Relaxed point defects in KRbW2O6 (Fm-3m)

Each is one defect in a periodic cell, named by the atoms that it adds and removes. Nearby atoms may have rearranged, and its site needn't be the most stable one. Unless it was free, the lattice is the bulk crystal's, which may come from another functional.

One O vacancy (K6O35Rb6W12, net moment 2 μB), relaxed in r2SCAN:
59
Lattice="7.8918 3.9459 -3.9459 3.9459 -7.8918 -3.9459 -7.8918 3.9459 -3.9459" pbc="T T T"
O 0 -1.965 -9.856
O 1.977 0.022 -9.868
W 1.844 1.975 -9.867
O 1.974 3.924 -9.864
O -1.977 -1.976 -7.87
O 1.987 -1.971 -7.898
O 5.906 -1.97 -7.898
O 9.866 -1.974 -7.87
K 0 0 -7.892
Rb 3.943 0.02 -7.912
O 1.977 1.976 -7.914
Rb -0.008 3.954 -7.884
O 0 -5.91 -5.91
O 1.986 -3.952 -5.916
O 5.905 -3.952 -5.917
O -1.974 -3.924 -5.92
W -1.844 -1.975 -5.917
O 0.044 -1.972 -5.92
W 2.004 -1.974 -5.917
O 3.946 -1.973 -5.919
W 5.888 -1.972 -5.92
O 7.848 -1.974 -5.918
O -1.977 -0.022 -5.915
O 1.987 0.006 -5.92
O 5.906 0.006 -5.922
O -3.947 1.971 -5.912
W -1.972 1.98 -5.921
O 0 1.965 -5.927
W 1.972 1.971 -5.912
O 3.947 1.979 -5.921
W 5.919 1.969 -5.914
O -1.973 3.946 -5.919
O 1.975 3.944 -5.92
W -1.974 5.912 -5.917
O 0.002 5.921 -5.925
W 1.973 5.914 -5.915
O -1.974 -1.972 -3.968
Rb -3.938 3.937 -3.954
K 0 3.94 -3.952
Rb 3.938 3.938 -3.954
Rb 3.948 -3.966 -3.926
K 0 -3.946 -3.946
O 1.986 -1.976 -3.94
O 5.905 -1.975 -3.94
K -3.946 0.01 -3.936
Rb 0.008 0.008 -3.937
K 3.946 0.006 -3.94
O -5.919 1.973 -3.946
O -1.975 1.971 -3.948
O 1.973 1.973 -3.946
O 5.92 1.975 -3.944
O 0 -1.981 -1.981
W 1.973 -1.968 -1.977
O -1.973 0 -1.973
O 1.971 0.002 -1.971
W -1.973 1.977 -1.978
O -0.002 1.967 -1.971
W 1.974 1.975 -1.98
K 0 -0.01 -0.01
